Relaxed structures: P6422 TaSi2(0001) on P6222 NbSi2(0001)

1 cell of TaSi2(0001) on 1 of NbSi2(0001), with [1-210] along [11-20]; the film is strained by +0.4% and +0.4% in the plane and +0.0% along its normal. The learned potential PET-MAD placed the film on the substrate, for up to three pairs of terminations. DFT then relaxed up to 6 Å on each side of the interface, with the rest of the substrate held and the rest of the film rigid, and the same atoms of each slab alone.

The interface (6 Nb, 24 Si and 6 Ta atoms), relaxed in r2SCAN+rVV10:
36
Lattice="4.7846 0 0 -2.3923 4.1436 0 0 0 38.4" pbc="T T F"
Si 2.446 2.779 7.249
Nb 2.393 0.003 7.311
Si -0.061 1.371 7.251
Si 3.638 0.658 9.432
Nb 1.192 2.074 9.447
Si -1.254 3.492 9.429
Si 1.147 0.657 11.616
Nb -1.196 2.074 11.614
Si 1.248 3.491 11.618
Nb 2.393 0.001 13.809
Si 0.009 1.316 13.808
Si 2.386 2.829 13.81
Si 3.647 0.659 15.987
Nb 1.199 2.071 16.015
Si -1.249 3.483 15.987
Si 1.129 0.628 18.164
Nb -1.192 2.07 18.202
Si 1.272 3.512 18.164
Si 0.093 1.428 20.353
Si 2.308 2.71 20.353
Ta 0.005 4.141 20.358
Si 2.486 1.407 22.524
Si -0.082 2.73 22.523
Ta -2.387 4.14 22.512
Si 3.594 0.757 24.707
Ta 1.202 2.069 24.679
Si -1.19 3.38 24.706
Si -0.042 1.413 26.875
Si 2.447 2.727 26.873
Ta 0.005 4.139 26.879
Si 2.457 1.413 29.04
Si -0.054 2.729 29.04
Ta -2.385 4.142 29.04
Ta 1.201 2.069 31.131
Si 3.541 0.701 31.239
Si -1.14 3.441 31.238

The strained slab of P6422 TaSi2(0001) alone (12 Si and 6 Ta atoms), relaxed in r2SCAN+rVV10:
18
Lattice="4.7846 0 0 -2.3923 4.1436 0 0 0 24" pbc="T T F"
Si 0.089 1.406 6.449
Si 2.315 2.73 6.449
Ta 0.006 4.14 6.645
Si 2.477 1.415 8.718
Si -0.075 2.72 8.718
Ta -2.388 4.139 8.72
Si 3.587 0.747 10.906
Ta 1.201 2.068 10.901
Si -1.186 3.389 10.906
Si -0.044 1.412 13.087
Si 2.446 2.726 13.085
Ta 0.004 4.139 13.091
Si 2.456 1.413 15.252
Si -0.055 2.728 15.252
Ta -2.386 4.141 15.252
Ta 1.2 2.068 17.343
Si 3.54 0.7 17.451
Si -1.141 3.44 17.45
